Relaxed structures from a DFT study of the Si vacancy at the 90° Shockley partial in Si (Fd-3m)

They can include metastable forms and reference structures, such as a clean host or a free molecule. Learned potentials proposed many of the starting structures, and made any amorphous part.

The defect in the dipole's cell (Si575, charge -2), relaxed in r2SCAN:
575
Lattice="18.8433 -18.9121 -0.0004 21.0148 18.9121 -0.0003 0 0 15.3992" pbc="T T T"
Si 16.427 -13.019 0.025
Si 23.08 -12.991 0.041
Si 18.647 -12.221 0.026
Si 25.253 -12.155 0.037
Si 11.925 -9.876 0.016
Si 7.475 -6.661 0.044
Si 9.706 -5.791 0.04
Si 35.282 2.718 0.032
Si 30.723 5.707 0.012
Si 32.932 6.629 0.02
Si 26.257 9.05 -0.001
Si 28.498 9.85 0.026
Si 15.151 12.187 0.037
Si 21.748 12.211 0.033
Si 17.326 13.01 0.031
Si 23.965 12.997 0.041
Si 20.997 -16.154 0.086
Si 16.495 -15.385 0.054
Si 9.696 -3.373 0.062
Si 31.764 -2.763 0.15
Si 5.06 -2.749 0.099
Si 37.776 -0.407 0.091
Si 35.419 0.339 0.051
Si 8.646 2.899 0.126
Si 4.331 3.567 0.093
Si 17.212 15.363 0.068
Si 23.862 15.357 0.079
Si 19.388 16.166 0.07
Si 4.725 -0.393 0.25
Si 2.463 0.399 0.174
Si 31.108 -0.481 0.454
Si 9.09 0.62 0.528
Si 11.362 0.63 1.424
Si 29.005 -0.654 1.578
Si 15.753 -0.397 1.698
Si 24.67 0.404 1.745
Si 26.415 -3.613 1.839
Si 13.153 -3.477 1.822
Si 19.911 -3.543 1.838
Si 28.614 -2.93 1.839
Si 15.456 -2.743 1.823
Si 22.149 -2.736 1.835
Si 22.415 -0.385 1.786
Si 18.018 0.392 1.765
Si 18.291 2.743 1.824
Si 24.978 2.748 1.842
Si 11.776 2.913 1.786
Si 20.53 3.545 1.838
Si 27.279 3.48 1.846
Si 13.992 3.599 1.808
Si 14.052 5.939 1.85
Si 15.302 -12.225 1.948
Si 15.29 -9.852 1.918
Si 21.939 -9.856 1.918
Si 28.522 -9.791 1.875
Si 17.522 -9.063 1.911
Si 10.814 -9.04 1.943
Si 24.134 -9.049 1.913
Si 30.741 -6.782 1.883
Si 17.563 -6.698 1.875
Si 24.158 -6.708 1.88
Si 13.086 -5.86 1.874
Si 19.797 -5.903 1.872
Si 26.358 -5.942 1.864
Si 20.634 5.905 1.873
Si 27.341 5.857 1.889
Si 29.61 6.592 1.928
Si 16.258 6.709 1.872
Si 22.869 6.695 1.882
Si 9.685 6.805 1.866
Si 29.614 9.007 1.944
Si 16.275 9.055 1.911
Si 22.899 9.06 1.917
Si 11.906 9.816 1.881
Si 25.131 9.844 1.927
Si 18.473 9.857 1.915
Si 18.429 12.213 1.949
Si 17.655 -16.157 1.984
Si 19.86 -15.364 1.996
Si 13.076 -13.042 1.952
Si 19.768 -13.007 1.957
Si 21.968 -12.21 1.957
Si 10.829 -6.631 1.95
Si 6.318 -5.889 1.973
Si 32.909 -5.949 1.971
Si 32.833 -3.613 2.032
Si 6.243 -3.515 2.009
Si 34.969 -2.753 2.014
Si 8.465 -2.649 2.022
Si 38.908 0.387 2.02
Si 31.931 2.625 1.998
Si 5.435 2.77 2.027
Si 34.148 3.495 1.975
Si 7.564 3.663 2.037
Si 7.507 5.995 1.968
Si 25.105 12.216 1.959
Si 20.627 13.008 1.957
Si 20.512 15.367 1.992
Si 22.713 16.153 2.003
Si 1.34 -0.404 2.06
Si 34.513 -0.418 2.119
Si 5.802 0.422 2.194
Si 8.083 -0.311 2.384
Si 32.221 0.285 2.354
Si 12.38 -0.303 3.421
Si 28.018 0.299 3.521
Si 14.678 0.406 3.599
Si 12.029 -2.647 3.739
Si 19.09 -0.401 3.704
Si 25.74 -0.4 3.651
Si 21.344 0.406 3.717
Si 15 2.752 3.726
Si 10.773 3.762 3.737
Si 18.636 -9.848 3.843
Si 25.225 -9.825 3.843
Si 14.168 -9.056 3.839
Si 20.851 -9.053 3.839
Si 27.422 -9.047 3.804
Si 14.201 -6.673 3.804
Si 20.887 -6.693 3.805
Si 27.428 -6.727 3.793
Si 29.648 -6.047 3.801
Si 16.456 -5.905 3.796
Si 23.101 -5.89 3.801
Si 29.648 -3.744 3.777
Si 16.56 -3.541 3.755
Si 23.206 -3.532 3.77
Si 18.823 -2.753 3.76
Si 25.426 -2.747 3.756
Si 28.393 2.648 3.765
Si 21.615 2.757 3.764
Si 17.225 3.539 3.753
Si 23.877 3.545 3.77
Si 17.324 5.897 3.792
Si 23.975 5.909 3.805
Si 10.779 6.068 3.779
Si 12.999 6.745 3.782
Si 19.541 6.697 3.801
Si 26.23 6.675 3.816
Si 13.002 9.065 3.807
Si 19.569 9.056 3.834
Si 26.256 9.055 3.85
Si 15.196 9.849 3.842
Si 21.785 9.85 3.844
Si 20.99 -16.155 3.927
Si 16.536 -15.359 3.912
Si 16.445 -12.998 3.878
Si 23.076 -12.995 3.888
Si 18.661 -12.209 3.878
Si 25.25 -12.159 3.887
Si 11.928 -9.86 3.868
Si 7.476 -6.662 3.89
Si 9.707 -5.792 3.887
Si 9.697 -3.374 3.91
Si 5.06 -2.747 3.942
Si 35.336 2.753 3.913
Si 30.728 3.366 3.899
Si 4.327 3.564 3.938
Si 30.713 5.781 3.884
Si 32.944 6.65 3.878
Si 28.5 9.848 3.868
Si 15.158 12.186 3.888
Si 21.748 12.212 3.876
Si 17.335 13.007 3.883
Si 23.964 12.999 3.886
Si 17.23 15.36 3.926
Si 23.862 15.36 3.921
Si 19.407 16.164 3.931
Si 31.771 -2.865 3.993
Si 37.9 -0.394 3.992
Si 2.445 0.397 3.991
Si 35.63 0.394 4.011
Si 8.646 2.899 3.975
Si 4.714 -0.392 4.079
Si 31.33 -0.59 4.434
Si 9.09 0.62 4.376
Si 11.36 0.63 5.274
Si 29.073 -0.612 5.36
Si 15.755 -0.396 5.553
Si 22.427 -0.386 5.64
Si 18.022 0.393 5.626
Si 24.689 0.401 5.602
Si 11.775 2.913 5.637
Si 28.522 -9.793 5.727
Si 30.74 -6.778 5.737
Si 17.565 -6.693 5.728
Si 24.172 -6.692 5.731
Si 13.089 -5.856 5.725
Si 19.798 -5.901 5.726
Si 26.377 -5.921 5.716
Si 26.444 -3.584 5.688
Si 13.155 -3.474 5.673
Si 19.91 -3.541 5.693
Si 28.658 -2.896 5.683
Si 15.458 -2.742 5.675
Si 22.147 -2.736 5.693
Si 18.291 2.744 5.677
Si 24.981 2.749 5.691
Si 20.529 3.545 5.692
Si 27.283 3.481 5.697
Si 13.991 3.6 5.66
Si 14.052 5.94 5.703
Si 20.634 5.905 5.723
Si 27.341 5.862 5.738
Si 16.259 6.708 5.721
Si 22.868 6.697 5.734
Si 9.684 6.803 5.717
Si 11.906 9.818 5.732
Si 17.688 -16.142 5.843
Si 19.885 -15.351 5.849
Si 13.088 -13.02 5.81
Si 19.783 -12.995 5.809
Si 15.315 -12.213 5.801
Si 21.981 -12.199 5.808
Si 15.295 -9.842 5.77
Si 21.949 -9.844 5.769
Si 17.527 -9.057 5.764
Si 10.816 -9.029 5.796
Si 24.145 -9.036 5.765
Si 10.83 -6.623 5.802
Si 32.918 -5.965 5.828
Si 6.316 -5.886 5.819
Si 34.175 3.52 5.837
Si 7.505 5.994 5.819
Si 29.6 6.628 5.798
Si 29.61 9.032 5.799
Si 16.279 9.053 5.761
Si 22.898 9.062 5.766
Si 25.13 9.847 5.777
Si 18.478 9.853 5.764
Si 18.44 12.207 5.798
Si 25.103 12.219 5.808
Si 20.638 13.002 5.808
Si 20.533 15.358 5.844
Si 32.849 -3.631 5.908
Si 6.24 -3.512 5.856
Si 34.985 -2.756 5.865
Si 8.463 -2.648 5.87
Si 1.405 -0.399 5.923
Si 39.016 0.41 5.896
Si 31.959 2.647 5.865
Si 5.43 2.769 5.875
Si 7.561 3.661 5.886
Si 22.729 16.152 5.855
Si 34.615 -0.406 5.997
Si 5.788 0.42 6.035
Si 8.074 -0.31 6.228
Si 32.341 0.317 6.307
Si 12.375 -0.303 7.271
Si 28.099 0.315 7.367
Si 14.671 0.406 7.448
Si 25.798 -0.391 7.497
Si 27.44 -6.715 7.646
Si 16.459 -5.901 7.648
Si 29.67 -3.719 7.636
Si 16.563 -3.538 7.608
Si 23.225 -3.523 7.621
Si 18.828 -2.75 7.616
Si 25.45 -2.733 7.61
Si 12.027 -2.646 7.589
Si 19.109 -0.399 7.561
Si 21.375 0.403 7.581
Si 28.413 2.664 7.614
Si 14.999 2.75 7.576
Si 21.62 2.757 7.616
Si 17.222 3.541 7.603
Si 23.883 3.54 7.624
Si 10.77 3.763 7.588
Si 17.324 5.899 7.643
Si 10.779 6.07 7.631
Si 12.997 6.752 7.634
Si 16.459 -12.986 7.732
Si 23.082 -12.989 7.741
Si 18.673 -12.2 7.73
Si 25.255 -12.152 7.739
Si 11.932 -9.85 7.721
Si 18.644 -9.839 7.694
Si 25.232 -9.817 7.695
Si 14.172 -9.048 7.692
Si 20.859 -9.045 7.69
Si 27.429 -9.036 7.656
Si 7.472 -6.651 7.741
Si 14.203 -6.667 7.655
Si 20.897 -6.686 7.656
Si 29.658 -6.027 7.654
Si 23.113 -5.88 7.654
Si 9.705 -5.787 7.738
Si 30.721 5.8 7.734
Si 23.975 5.906 7.656
Si 19.541 6.696 7.651
Si 26.23 6.672 7.669
Si 32.953 6.664 7.734
Si 13.001 9.075 7.661
Si 19.572 9.054 7.684
Si 26.255 9.055 7.7
Si 15.2 9.846 7.693
Si 21.787 9.849 7.696
Si 28.493 9.864 7.721
Si 15.17 12.18 7.746
Si 21.752 12.21 7.73
Si 17.347 12.999 7.729
Si 23.967 12.998 7.74
Si 21.002 -16.151 7.784
Si 16.557 -15.346 7.765
Si 9.694 -3.37 7.761
Si 5.064 -2.748 7.796
Si 37.976 -0.391 7.832
Si 35.363 2.766 7.769
Si 8.643 2.901 7.825
Si 30.745 3.388 7.755
Si 4.335 3.569 7.792
Si 17.249 15.35 7.772
Si 23.867 15.359 7.777
Si 19.424 16.16 7.775
Si 31.804 -2.869 7.872
Si 4.731 -0.391 7.942
Si 2.474 0.403 7.863
Si 35.741 0.416 7.853
Si 9.081 0.62 8.225
Si 31.393 -0.595 8.368
Si 11.354 0.628 9.123
Si 29.132 -0.588 9.239
Si 15.75 -0.395 9.398
Si 26.469 -3.568 9.544
Si 13.152 -3.474 9.523
Si 19.925 -3.535 9.544
Si 28.683 -2.868 9.546
Si 15.454 -2.741 9.524
Si 22.168 -2.73 9.547
Si 22.485 -0.385 9.501
Si 18.014 0.395 9.467
Si 24.779 0.392 9.482
Si 18.291 2.745 9.525
Si 24.997 2.746 9.543
Si 11.773 2.911 9.486
Si 20.529 3.548 9.541
Si 13.989 3.597 9.508
Si 15.302 -9.834 9.621
Si 21.955 -9.839 9.621
Si 28.527 -9.78 9.58
Si 17.533 -9.05 9.615
Si 10.815 -9.025 9.648
Si 24.151 -9.027 9.616
Si 17.572 -6.687 9.578
Si 24.184 -6.683 9.584
Si 30.749 -6.749 9.595
Si 13.087 -5.855 9.575
Si 19.807 -5.895 9.577
Si 26.39 -5.905 9.569
Si 27.293 3.471 9.555
Si 14.052 5.937 9.551
Si 20.633 5.908 9.574
Si 27.345 5.856 9.589
Si 29.595 6.642 9.643
Si 16.258 6.708 9.573
Si 22.868 6.697 9.585
Si 9.687 6.813 9.568
Si 29.607 9.041 9.645
Si 16.278 9.054 9.614
Si 22.898 9.061 9.618
Si 11.907 9.841 9.585
Si 18.479 9.848 9.613
Si 25.131 9.845 9.63
Si 18.441 12.199 9.649
Si 17.691 -16.145 9.701
Si 19.887 -15.35 9.703
Si 13.102 -13.012 9.662
Si 19.785 -12.993 9.663
Si 15.324 -12.204 9.652
Si 21.983 -12.195 9.661
Si 10.828 -6.621 9.652
Si 32.932 -5.952 9.679
Si 6.317 -5.886 9.675
Si 6.241 -3.513 9.711
Si 35 -2.758 9.694
Si 8.463 -2.648 9.723
Si 31.981 2.679 9.704
Si 5.434 2.772 9.73
Si 34.192 3.531 9.689
Si 7.564 3.666 9.739
Si 7.509 6 9.671
Si 25.104 12.217 9.661
Si 20.637 13 9.66
Si 20.531 15.357 9.699
Si 22.728 16.151 9.709
Si 32.863 -3.621 9.801
Si 1.409 -0.399 9.785
Si 34.714 -0.393 9.788
Si 39.019 0.407 9.769
Si 5.794 0.423 9.898
Si 8.077 -0.31 10.085
Si 32.501 0.378 10.174
Si 12.374 -0.303 11.12
Si 28.3 0.278 11.346
Si 14.671 0.406 11.297
Si 12.026 -2.646 11.44
Si 19.098 -0.399 11.396
Si 25.916 -0.396 11.39
Si 21.359 0.404 11.406
Si 14.998 2.751 11.425
Si 10.771 3.762 11.437
Si 18.642 -9.843 11.545
Si 25.247 -9.799 11.545
Si 14.169 -9.051 11.541
Si 20.858 -9.044 11.541
Si 27.444 -9.004 11.506
Si 14.202 -6.669 11.505
Si 20.902 -6.684 11.507
Si 27.474 -6.671 11.497
Si 16.457 -5.903 11.497
Si 23.12 -5.875 11.505
Si 29.689 -5.936 11.505
Si 29.763 -3.602 11.501
Si 16.561 -3.539 11.455
Si 23.245 -3.518 11.475
Si 18.824 -2.751 11.459
Si 25.478 -2.724 11.47
Si 28.442 2.656 11.463
Si 21.621 2.757 11.461
Si 17.222 3.541 11.452
Si 23.885 3.541 11.47
Si 17.324 5.898 11.493
Si 23.977 5.905 11.505
Si 10.779 6.067 11.479
Si 12.998 6.748 11.48
Si 19.54 6.698 11.503
Si 26.233 6.667 11.519
Si 13.001 9.069 11.504
Si 19.57 9.057 11.538
Si 15.197 9.848 11.547
Si 21.786 9.849 11.547
Si 21.001 -16.15 11.639
Si 16.542 -15.361 11.616
Si 16.45 -12.999 11.583
Si 23.087 -12.982 11.592
Si 18.665 -12.205 11.582
Si 25.261 -12.14 11.589
Si 11.931 -9.852 11.57
Si 7.474 -6.658 11.595
Si 9.705 -5.789 11.591
Si 9.694 -3.372 11.612
Si 5.061 -2.748 11.65
Si 35.351 2.734 11.627
Si 30.742 3.418 11.592
Si 4.336 3.573 11.644
Si 30.714 5.812 11.568
Si 32.945 6.663 11.578
Si 26.257 9.05 11.551
Si 28.496 9.853 11.578
Si 15.16 12.182 11.602
Si 21.75 12.21 11.582
Si 17.342 12.99 11.575
Si 23.966 12.998 11.592
Si 17.237 15.334 11.611
Si 23.864 15.359 11.631
Si 19.412 16.153 11.63
Si 31.866 -2.621 11.697
Si 37.953 -0.402 11.7
Si 2.464 0.402 11.728
Si 35.704 0.376 11.733
Si 8.645 2.899 11.676
Si 4.725 -0.392 11.8
Si 9.086 0.62 12.078
Si 31.96 -0.144 12.506
Si 11.358 0.629 12.974
Si 15.752 -0.396 13.246
Si 29.465 -0.495 13.307
Si 22.443 -0.387 13.321
Si 18.017 0.394 13.313
Si 24.712 0.392 13.276
Si 11.775 2.912 13.336
Si 28.522 -9.789 13.424
Si 30.735 -6.77 13.427
Si 17.56 -6.702 13.426
Si 24.203 -6.664 13.432
Si 13.086 -5.857 13.425
Si 19.795 -5.905 13.423
Si 26.414 -5.868 13.419
Si 13.152 -3.475 13.372
Si 19.913 -3.544 13.387
Si 26.53 -3.516 13.4
Si 28.76 -2.775 13.421
Si 15.455 -2.742 13.372
Si 22.151 -2.736 13.385
Si 31.879 2.378 13.427
Si 18.291 2.744 13.373
Si 24.994 2.741 13.386
Si 20.529 3.547 13.388
Si 27.299 3.46 13.398
Si 13.99 3.599 13.358
Si 27.348 5.844 13.438
Si 14.052 5.938 13.4
Si 20.634 5.907 13.423
Si 16.258 6.708 13.423
Si 22.868 6.697 13.433
Si 9.684 6.806 13.414
Si 11.902 9.825 13.424
Si 13.051 -13.087 13.498
Si 19.783 -12.995 13.511
Si 15.28 -12.248 13.496
Si 21.982 -12.192 13.51
Si 15.281 -9.867 13.468
Si 21.96 -9.834 13.469
Si 17.515 -9.07 13.462
Si 10.814 -9.032 13.498
Si 24.158 -9.015 13.464
Si 10.828 -6.626 13.503
Si 6.317 -5.888 13.525
Si 32.899 -5.942 13.526
Si 34.967 -2.789 13.525
Si 34.345 -0.509 13.454
Si 34.071 3.427 13.503
Si 7.507 5.996 13.519
Si 29.606 6.613 13.502
Si 29.611 9.02 13.503
Si 16.277 9.053 13.464
Si 22.898 9.061 13.468
Si 25.131 9.844 13.478
Si 18.475 9.855 13.468
Si 18.433 12.21 13.505
Si 25.104 12.216 13.511
Si 20.633 13.001 13.513
Si 17.679 -16.15 13.55
Si 19.878 -15.353 13.554
Si 32.806 -3.609 13.593
Si 6.241 -3.515 13.562
Si 8.463 -2.649 13.574
Si 1.385 -0.403 13.648
Si 38.983 0.399 13.634
Si 5.434 2.77 13.58
Si 7.563 3.663 13.588
Si 20.521 15.356 13.551
Si 22.719 16.15 13.562
Si 5.796 0.421 13.749
Si 8.079 -0.31 13.936
Si 12.378 -0.304 14.97
Si 28.038 0.292 15.097
Si 14.674 0.406 15.146
Si 19.097 -0.401 15.244
Si 25.744 -0.391 15.204
Si 27.439 -6.717 15.344
Si 16.454 -5.908 15.345
Si 23.105 -5.888 15.348
Si 29.682 -3.732 15.347
Si 16.559 -3.543 15.303
Si 23.219 -3.532 15.312
Si 18.823 -2.753 15.307
Si 25.439 -2.734 15.303
Si 12.028 -2.647 15.289
Si 21.357 0.404 15.252
Si 28.397 2.629 15.33
Si 15 2.751 15.274
Si 21.62 2.756 15.309
Si 17.224 3.539 15.302
Si 23.884 3.54 15.313
Si 10.773 3.763 15.286
Si 17.324 5.897 15.342
Si 10.779 6.069 15.327
Si 12.998 6.749 15.329
Si 18.631 -9.857 15.39
Si 25.23 -9.82 15.393
Si 14.162 -9.063 15.388
Si 20.847 -9.056 15.387
Si 27.426 -9.038 15.352
Si 14.199 -6.678 15.353
Si 20.89 -6.696 15.351
Si 29.656 -6.035 15.352
Si 30.749 3.25 15.371
Si 23.977 5.904 15.352
Si 19.541 6.698 15.352
Si 26.233 6.668 15.363
Si 12.999 9.07 15.351
Si 19.569 9.057 15.387
Si 21.785 9.85 15.397
Si 15.193 9.851 15.392
